Relaxed structures: Ti13Si3

In Ti13Si3, one Si atom in 6 (site 3 of 3) was replaced by Ga, Ge or As. All runs used one cell of 32 atoms, in which the atoms and the lattice relaxed.

Ti13Si3 (Pmm2), relaxed in r2SCAN:
{"group": "Pmm2", "cell": {"a": 4.53, "b": 5.803, "c": 9.681}, "sites": [["Si", "1b", 0, 0.5, 0.4995], ["Si", "1c", 0.5, 0, 0.6649], ["Si", "1d", 0.5, 0.5, 0.1678], ["Ti", "1a", 0, 0, 0.0001], ["Ti", "1a", 0, 0, 0.4938], ["Ti", "1b", 0, 0.5, 0.9971], ["Ti", "1c", 0.5, 0, 0.1772], ["Ti", "1d", 0.5, 0.5, 0.6687], ["Ti", "2g", 0, 0.241, 0.7366], ["Ti", "2g", 0, 0.2667, 0.2448], ["Ti", "2h", 0.5, 0.2446, 0.9206], ["Ti", "2h", 0.5, 0.2626, 0.427]]}

Ti13Si3 (Pmm2), relaxed in PBEsol:
{"group": "Pmm2", "cell": {"a": 4.497, "b": 5.741, "c": 9.601}, "sites": [["Si", "1b", 0, 0.5, 0.4994], ["Si", "1c", 0.5, 0, 0.6651], ["Si", "1d", 0.5, 0.5, 0.1677], ["Ti", "1a", 0, 0, 0.4938], ["Ti", "1a", 0, 0, 0.9997], ["Ti", "1b", 0, 0.5, 0.9967], ["Ti", "1c", 0.5, 0, 0.177], ["Ti", "1d", 0.5, 0.5, 0.6695], ["Ti", "2g", 0, 0.2417, 0.7364], ["Ti", "2g", 0, 0.2663, 0.2452], ["Ti", "2h", 0.5, 0.2451, 0.9211], ["Ti", "2h", 0.5, 0.2617, 0.4263]]}

Ti13Si3 (Pmm2), relaxed in HSE06:
{"group": "Pmm2", "cell": {"a": 4.521, "b": 5.773, "c": 9.687}, "sites": [["Si", "1b", 0, 0.5, 0.4991], ["Si", "1c", 0.5, 0, 0.6644], ["Si", "1d", 0.5, 0.5, 0.1687], ["Ti", "1a", 0, 0, 0.4966], ["Ti", "1a", 0, 0, 0.9998], ["Ti", "1b", 0, 0.5, 0.9996], ["Ti", "1c", 0.5, 0, 0.1744], ["Ti", "1d", 0.5, 0.5, 0.6662], ["Ti", "2g", 0, 0.2425, 0.7386], ["Ti", "2g", 0, 0.265, 0.2443], ["Ti", "2h", 0.5, 0.2459, 0.9193], ["Ti", "2h", 0.5, 0.2612, 0.427]]}

Ga substituting for Si (site 3 of 3) in Ti13Si3 (Pmm2), 1 in 6, relaxed in r2SCAN:
{"group": "Fmm2", "cell": {"a": 9.096, "b": 11.571, "c": 19.469}, "sites": [["Ga", "4a", 0, 0, 0.9163], ["Si", "4a", 0, 0, 0.416], ["Si", "8c", 0, 0.2494, 0.1677], ["Si", "8d", 0.2495, 0, 0.7503], ["Ti", "4a", 0, 0, 0.1665], ["Ti", "4a", 0, 0, 0.6666], ["Ti", "8b", 0.25, 0.25, 0.2516], ["Ti", "8b", 0.25, 0.25, 0.4996], ["Ti", "8c", 0, 0.1187, 0.287], ["Ti", "8c", 0, 0.1198, 0.7862], ["Ti", "8c", 0, 0.1275, 0.5403], ["Ti", "8c", 0, 0.1289, 0.0416], ["Ti", "8c", 0, 0.249, 0.4128], ["Ti", "8d", 0.2482, 0, 0.5011], ["Ti", "16e", 0.2475, 0.1184, 0.3765], ["Ti", "16e", 0.2494, 0.1294, 0.6313]]}

Ga substituting for Si (site 3 of 3) in Ti13Si3 (Pmm2), 1 in 6, relaxed in PBEsol:
{"group": "Fmm2", "cell": {"a": 9.023, "b": 11.461, "c": 19.287}, "sites": [["Ga", "4a", 0, 0, 0.9164], ["Si", "4a", 0, 0, 0.4161], ["Si", "8c", 0, 0.2494, 0.1676], ["Si", "8d", 0.2495, 0, 0.7503], ["Ti", "4a", 0, 0, 0.1658], ["Ti", "4a", 0, 0, 0.6659], ["Ti", "8b", 0.25, 0.25, 0.252], ["Ti", "8b", 0.25, 0.25, 0.4998], ["Ti", "8c", 0, 0.1191, 0.2872], ["Ti", "8c", 0, 0.1204, 0.7863], ["Ti", "8c", 0, 0.1272, 0.54], ["Ti", "8c", 0, 0.129, 0.0413], ["Ti", "8c", 0, 0.2488, 0.4126], ["Ti", "8d", 0.2484, 0, 0.5014], ["Ti", "16e", 0.2477, 0.1183, 0.3764], ["Ti", "16e", 0.2494, 0.129, 0.6315]]}

Ga substituting for Si (site 3 of 3) in Ti13Si3 (Pmm2), 1 in 6, relaxed in HSE06:
{"group": "Fmm2", "cell": {"a": 9.081, "b": 11.507, "c": 19.481}, "sites": [["Ga", "4a", 0, 0, 0.9157], ["Si", "4a", 0, 0, 0.4154], ["Si", "8c", 0, 0.2495, 0.1682], ["Si", "8d", 0.2496, 0, 0.7504], ["Ti", "4a", 0, 0, 0.1678], ["Ti", "4a", 0, 0, 0.6679], ["Ti", "8b", 0.25, 0.25, 0.2502], ["Ti", "8b", 0.25, 0.25, 0.4994], ["Ti", "8c", 0, 0.119, 0.2872], ["Ti", "8c", 0, 0.12, 0.7864], ["Ti", "8c", 0, 0.1274, 0.541], ["Ti", "8c", 0, 0.1288, 0.0425], ["Ti", "8c", 0, 0.2491, 0.4138], ["Ti", "8d", 0.2483, 0, 0.4999], ["Ti", "16e", 0.2473, 0.1194, 0.3768], ["Ti", "16e", 0.2494, 0.1293, 0.6302]]}

Ge substituting for Si (site 3 of 3) in Ti13Si3 (Pmm2), 1 in 6, relaxed in r2SCAN:
{"group": "Fmm2", "cell": {"a": 9.084, "b": 11.625, "c": 19.358}, "sites": [["Ge", "4a", 0, 0, 0.9158], ["Si", "4a", 0, 0, 0.4161], ["Si", "8c", 0, 0.2495, 0.1676], ["Si", "8d", 0.2495, 0, 0.7503], ["Ti", "4a", 0, 0, 0.1653], ["Ti", "4a", 0, 0, 0.6652], ["Ti", "8b", 0.25, 0.25, 0.2532], ["Ti", "8b", 0.25, 0.25, 0.4999], ["Ti", "8c", 0, 0.1184, 0.2864], ["Ti", "8c", 0, 0.1197, 0.7853], ["Ti", "8c", 0, 0.1278, 0.5397], ["Ti", "8c", 0, 0.1287, 0.0404], ["Ti", "8c", 0, 0.2487, 0.4113], ["Ti", "8d", 0.2485, 0, 0.5022], ["Ti", "16e", 0.2483, 0.1175, 0.3776], ["Ti", "16e", 0.2495, 0.1297, 0.6319]]}

Ge substituting for Si (site 3 of 3) in Ti13Si3 (Pmm2), 1 in 6, relaxed in PBEsol:
{"group": "Fmm2", "cell": {"a": 9.013, "b": 11.498, "c": 19.204}, "sites": [["Ge", "4a", 0, 0, 0.916], ["Si", "4a", 0, 0, 0.4161], ["Si", "8c", 0, 0.2496, 0.1674], ["Si", "8d", 0.2496, 0, 0.7504], ["Ti", "4a", 0, 0, 0.1649], ["Ti", "4a", 0, 0, 0.6649], ["Ti", "8b", 0.25, 0.25, 0.0002], ["Ti", "8b", 0.25, 0.25, 0.2532], ["Ti", "8c", 0, 0.1189, 0.2868], ["Ti", "8c", 0, 0.1201, 0.7858], ["Ti", "8c", 0, 0.1274, 0.5394], ["Ti", "8c", 0, 0.1285, 0.0402], ["Ti", "8c", 0, 0.2489, 0.4114], ["Ti", "8d", 0.2486, 0, 0.5023], ["Ti", "16e", 0.2483, 0.1176, 0.3774], ["Ti", "16e", 0.2496, 0.1292, 0.6319]]}

Ge substituting for Si (site 3 of 3) in Ti13Si3 (Pmm2), 1 in 6, relaxed in HSE06:
{"group": "Fmm2", "cell": {"a": 9.064, "b": 11.561, "c": 19.378}, "sites": [["Ge", "4a", 0, 0, 0.9152], ["Si", "4a", 0, 0, 0.4157], ["Si", "8c", 0, 0.2495, 0.1679], ["Si", "8d", 0.2495, 0, 0.7505], ["Ti", "4a", 0, 0, 0.1666], ["Ti", "4a", 0, 0, 0.6665], ["Ti", "8b", 0.25, 0.25, 0.2518], ["Ti", "8b", 0.25, 0.25, 0.5], ["Ti", "8c", 0, 0.1191, 0.2865], ["Ti", "8c", 0, 0.1206, 0.7853], ["Ti", "8c", 0, 0.1272, 0.5403], ["Ti", "8c", 0, 0.1281, 0.0412], ["Ti", "8c", 0, 0.2491, 0.4128], ["Ti", "8d", 0.2487, 0, 0.5008], ["Ti", "16e", 0.2482, 0.1184, 0.3779], ["Ti", "16e", 0.2495, 0.1289, 0.6308]]}

As substituting for Si (site 3 of 3) in Ti13Si3 (Pmm2), 1 in 6, relaxed in r2SCAN:
{"group": "Fmm2", "cell": {"a": 9.044, "b": 12.158, "c": 18.603}, "sites": [["As", "4a", 0, 0, 0.9179], ["Si", "4a", 0, 0, 0.4182], ["Si", "8c", 0, 0.2498, 0.1694], ["Si", "8d", 0.2496, 0, 0.7485], ["Ti", "4a", 0, 0, 0.1545], ["Ti", "4a", 0, 0, 0.6548], ["Ti", "8b", 0.25, 0.25, 0.2668], ["Ti", "8b", 0.25, 0.25, 0.4976], ["Ti", "8c", 0, 0.11, 0.2843], ["Ti", "8c", 0, 0.111, 0.7829], ["Ti", "8c", 0, 0.136, 0.5366], ["Ti", "8c", 0, 0.1365, 0.0364], ["Ti", "8c", 0, 0.2481, 0.3968], ["Ti", "8d", 0.2472, 0, 0.5142], ["Ti", "16e", 0.2489, 0.1091, 0.3802], ["Ti", "16e", 0.2498, 0.1371, 0.635]]}

As substituting for Si (site 3 of 3) in Ti13Si3 (Pmm2), 1 in 6, relaxed in HSE06:
{"group": "Fmm2", "cell": {"a": 8.975, "b": 12.295, "c": 18.452}, "sites": [["As", "4a", 0, 0, 0.9187], ["Si", "4a", 0, 0, 0.4189], ["Si", "8c", 0, 0.2498, 0.6702], ["Si", "8d", 0.2495, 0, 0.7477], ["Ti", "4a", 0, 0, 0.1529], ["Ti", "4a", 0, 0, 0.6529], ["Ti", "8b", 0.25, 0.25, 0.2696], ["Ti", "8b", 0.25, 0.25, 0.4965], ["Ti", "8c", 0, 0.1086, 0.2843], ["Ti", "8c", 0, 0.1097, 0.783], ["Ti", "8c", 0, 0.1383, 0.0365], ["Ti", "8c", 0, 0.1383, 0.5367], ["Ti", "8c", 0, 0.2481, 0.3948], ["Ti", "8d", 0.2468, 0, 0.5162], ["Ti", "16e", 0.2489, 0.1072, 0.3801], ["Ti", "16e", 0.25, 0.1385, 0.1346]]}
